Relaxed structures from a DFT study of gaseous AsHBr; name: bromohydridoarsenic

They can include metastable forms and fragments. An ion may have rearranged or come apart. Learned potentials proposed many of the starting structures.

The neutral form of AsHBr (1 As, 1 Br and 1 H atoms, doublet), relaxed in ωB97X-D3(BJ):
3
pbc="F F F"
As -0.613 0.334 -0.557
H -0.682 0.617 0.937
Br 1.295 -0.951 -0.38

The cation of AsHBr (1 As, 1 Br and 1 H atoms, charge +1, singlet), relaxed in ωB97X-D3(BJ):
3
pbc="F F F"
As -0.521 0.303 -0.603
H -0.745 0.62 0.873
Br 1.265 -0.923 -0.27

The anion of AsHBr (1 As, 1 Br and 1 H atoms, charge -1, singlet), relaxed in ωB97X-D3(BJ):
3
pbc="F F F"
As -0.613 0.367 -0.618
H -0.768 0.637 0.88
Br 1.381 -1.004 -0.262
